Relaxed structures: Fm-3m NaF(100) on I4/mmm Cs2HgO2(001)

2 cells of NaF(100) on 1 of Cs2HgO2(001), with [010] along [010]; the film is strained by −4.1% and −4.1% in the plane and +1.5% along its normal. The learned potential PET-MAD placed the film on the substrate, for up to three pairs of terminations. DFT then relaxed up to 6 Å on each side of the interface, with the rest of the substrate held and the rest of the film rigid, and the same atoms of each slab alone.

The interface (6 Cs, 16 F, 3 Hg, 16 Na and 6 O atoms), relaxed in r2SCAN+rVV10:
47
Lattice="4.3577 0 0 0 4.3577 0 0 0 51.84" pbc="T T F"
Cs 2.184 2.185 6.701
O 0.009 0.009 7.259
Hg 0.004 0.004 9.224
O 0 0 11.192
Cs 2.179 2.179 11.606
Cs 0 0 14.101
O 2.179 2.179 14.515
Hg 2.179 2.179 16.498
O 2.179 2.179 18.482
Cs 0 0 18.895
Cs 2.179 2.179 21.391
O 0.002 0.001 21.826
Hg 4.346 0.008 23.792
O 4.332 0.016 25.754
Cs 2.158 2.189 26.098
Na 4.322 0.017 28.174
F 2.142 0.019 28.689
F 4.318 2.197 28.691
Na 2.139 2.198 29.105
Na 2.141 0.02 31.166
F 4.32 0.019 31.167
Na 4.319 2.197 31.172
F 2.14 2.199 31.256
F 2.141 0.02 33.517
Na 4.319 0.02 33.501
Na 2.14 2.199 33.544
F 4.319 2.199 33.518
Na 2.14 0.021 35.847
F 4.319 0.021 35.847
F 2.14 2.2 35.847
Na 4.319 2.2 35.847
F 2.14 0.021 38.155
Na 4.319 0.021 38.155
Na 2.14 2.2 38.155
F 4.319 2.2 38.155
Na 2.14 0.021 40.463
F 4.319 0.021 40.463
F 2.14 2.2 40.463
Na 4.319 2.2 40.463
F 2.147 0.025 42.78
Na 4.325 0.025 42.789
Na 2.146 2.204 42.789
F 4.326 2.204 42.78
Na 2.14 0.019 45.091
F 4.32 0.02 45.137
F 2.141 2.199 45.137
Na 4.319 2.198 45.091

The strained slab of Fm-3m NaF(100) alone (16 F and 16 Na atoms), relaxed in r2SCAN+rVV10:
32
Lattice="4.3577 0 0 0 4.3577 0 0 0 30.24" pbc="T T F"
F 2.137 0.02 6.993
Na 4.316 0.018 7.009
Na 2.138 2.199 7.01
F 4.316 2.198 6.993
Na 2.137 0.021 9.322
F 4.316 0.021 9.326
F 2.138 2.2 9.328
Na 4.316 2.2 9.322
Na 4.316 0.022 11.648
F 2.138 0.023 11.65
Na 2.138 2.202 11.653
F 4.317 2.201 11.65
Na 2.138 0.023 13.973
F 4.317 0.023 13.973
F 2.138 2.202 13.973
Na 4.317 2.202 13.973
F 2.138 0.023 16.281
Na 4.317 0.023 16.281
Na 2.138 2.202 16.281
F 4.317 2.202 16.281
Na 2.138 0.023 18.589
F 4.317 0.023 18.589
F 2.138 2.202 18.589
Na 4.317 2.202 18.589
F 2.145 0.027 20.906
Na 4.323 0.027 20.916
Na 2.144 2.205 20.916
F 4.324 2.206 20.906
Na 2.138 0.021 23.218
Na 4.317 2.2 23.218
F 4.318 0.022 23.264
F 2.139 2.201 23.264
